Relaxed structures from a DFT study of one Hf atom on free-standing graphene with a six-atom hole (one ring)

They can include metastable forms and reference structures, such as a clean host or a free molecule. Learned potentials proposed many of the starting structures, and made any amorphous part.

A slab (C66Hf, net moment 1.1 μB), relaxed in r2SCAN+rVV10:
67
Lattice="14.7285 0 0 -7.3642 12.7552 0 0 0 14" pbc="T T F"
C 3.671 0.724 0.029
C 6.136 0.716 0.031
C 8.596 0.708 0.029
C 11.076 0.705 0.023
C 12.346 1.32 0.018
C 4.911 1.43 0.03
C 7.367 1.418 0.029
C 9.833 1.409 0.025
C 2.507 1.457 0.027
C 0.016 2.739 0.011
C 2.457 2.834 0.021
C 4.913 2.845 0.026
C 7.371 2.842 0.025
C 9.831 2.826 0.02
C 12.301 2.75 0.014
C -1.188 3.482 0.01
C 1.196 3.511 0.014
C 8.599 3.547 0.021
C 11.069 3.507 0.015
C 3.688 3.551 0.022
C 6.144 3.555 0.024
C -1.223 4.924 0.008
C 1.212 4.941 0.012
C 11.052 4.943 0.011
C 3.68 4.969 0.017
C 6.141 4.973 0.018
C 8.592 4.968 0.015
C -2.455 5.654 0.009
C -0.011 5.652 0.009
C 2.442 5.663 0.014
C 4.906 5.684 0.016
C 7.365 5.684 0.014
C 9.82 5.678 0.012
C -2.473 7.084 0.011
C -0.016 7.079 0.012
C 2.445 7.083 0.014
C 4.903 7.1 0.013
C 7.356 7.111 0.011
C 9.801 7.109 0.01
C -3.703 7.814 0.012
C -1.244 7.794 0.014
C 1.209 7.791 0.015
C 3.67 7.798 0.015
C 6.131 7.822 0.012
C 8.565 7.843 0.011
C -3.72 9.246 0.016
C -1.25 9.215 0.02
C 1.207 9.208 0.02
C 3.671 9.222 0.018
C 6.14 9.245 0.012
C 8.526 9.286 0.012
C -2.483 9.932 0.021
C -0.02 9.919 0.023
C 2.439 9.919 0.022
C 4.891 9.949 0.017
C -4.953 9.998 0.016
C 7.309 10.037 0.012
C -2.489 11.347 0.027
C -0.015 11.342 0.028
C 2.453 11.334 0.026
C -4.999 11.411 0.021
C 4.946 11.362 0.021
C -3.742 12.048 0.027
C 1.219 12.045 0.028
C 3.696 12.025 0.024
C -1.249 12.051 0.029
Hf 6.912 12.471 0.017

A slab (C66Hf, net moment 1.3 μB), relaxed in r2SCAN+rVV10:
67
Lattice="14.7285 0 0 -7.3642 12.7552 0 0 0 14" pbc="T T F"
Hf 14.281 0.256 0.017
C 3.642 0.71 0.017
C 6.131 0.705 0.018
C 8.597 0.708 0.018
C 11.074 0.725 0.019
C 2.384 1.349 0.014
C 4.888 1.41 0.016
C 7.36 1.413 0.017
C 9.829 1.42 0.019
C 12.329 1.385 0.021
C -0.04 2.721 0.02
C 2.427 2.76 0.014
C 4.896 2.823 0.015
C 7.359 2.835 0.017
C 9.817 2.835 0.02
C 12.273 2.801 0.023
C -1.21 3.51 0.023
C 1.174 3.471 0.017
C 3.657 3.51 0.015
C 6.128 3.542 0.016
C 8.585 3.546 0.019
C 11.048 3.532 0.023
C -1.221 4.934 0.023
C 1.214 4.914 0.018
C 3.675 4.942 0.015
C 6.134 4.961 0.016
C 8.588 4.964 0.02
C 11.049 4.955 0.024
C 0.002 5.645 0.022
C 2.448 5.648 0.017
C -2.448 5.656 0.025
C 4.903 5.672 0.015
C 7.36 5.677 0.018
C 9.82 5.674 0.023
C -2.446 7.072 0.026
C 0.012 7.072 0.022
C 2.468 7.078 0.017
C 4.921 7.101 0.015
C 7.366 7.104 0.018
C 9.818 7.093 0.024
C -3.674 7.789 0.026
C -1.214 7.784 0.025
C 1.238 7.788 0.02
C 3.696 7.81 0.015
C 6.152 7.833 0.015
C 8.587 7.817 0.021
C -3.665 9.206 0.027
C -1.209 9.201 0.025
C 1.245 9.207 0.019
C 3.715 9.246 0.014
C 8.569 9.247 0.022
C 6.187 9.272 0.015
C -4.9 9.928 0.026
C -2.44 9.912 0.026
C 0.016 9.914 0.022
C 2.476 9.929 0.016
C 4.945 10.002 0.014
C 7.387 10.017 0.017
C -4.848 11.302 0.025
C -2.441 11.326 0.023
C 0.016 11.337 0.02
C 2.48 11.344 0.016
C 4.987 11.428 0.015
C -3.683 12.034 0.022
C -1.218 12.042 0.02
C 1.242 12.047 0.018
C 3.718 12.047 0.016

A slab (C66Hf, net moment 1.3 μB), relaxed in r2SCAN+rVV10:
67
Lattice="14.7285 0 0 -7.3642 12.7552 0 0 0 14" pbc="T T F"
C 3.647 0.705 7.003
C 6.124 0.706 7.001
C 8.583 0.71 7
C 11.048 0.719 7
C 2.378 1.325 7.003
C 4.885 1.408 7.002
C 7.349 1.416 7
C 9.806 1.427 6.999
C 12.213 1.45 7
C -0.021 2.735 7
C 2.421 2.751 7.001
C 4.889 2.823 7.001
C 7.35 2.839 6.999
C 9.806 2.841 6.998
C 12.265 2.825 6.999
C -1.204 3.506 6.999
C 1.179 3.48 7
C 3.65 3.506 7.001
C 6.12 3.545 7
C 11.031 3.547 6.998
C 8.574 3.552 6.998
C -1.222 4.936 6.999
C 1.214 4.92 7
C 3.669 4.942 7
C 6.127 4.965 6.999
C 8.579 4.969 6.998
C 11.04 4.964 6.997
C -0.001 5.649 6.999
C -2.453 5.66 6.998
C 2.444 5.652 7
C 4.897 5.675 7
C 7.353 5.681 6.998
C 9.811 5.68 6.997
C -2.455 7.079 6.998
C 0.005 7.076 6.999
C 2.462 7.081 6.999
C 4.917 7.105 7
C 7.363 7.107 6.999
C 9.814 7.097 6.998
C -3.684 7.798 6.999
C -1.223 7.789 6.999
C 1.231 7.791 6.999
C 3.69 7.81 6.999
C 6.152 7.839 7
C 8.586 7.819 6.999
C -3.683 9.221 7
C -1.22 9.207 7
C 1.238 9.211 6.999
C 3.709 9.242 6.999
C 8.576 9.242 7.001
C 6.191 9.281 7
C -2.452 9.918 7.001
C 0.007 9.918 7
C 2.47 9.929 6.999
C -4.908 9.952 7.001
C 4.938 9.992 7
C 7.405 10.032 7.001
C -2.464 11.333 7.002
C 0.005 11.339 7
C 2.477 11.343 7
C -4.965 11.369 7.003
C 4.983 11.404 7.001
C -3.709 12.027 7.003
C -1.232 12.044 7.001
C 1.235 12.047 7
C 3.725 12.043 7.001
Hf -6.917 12.496 7.001
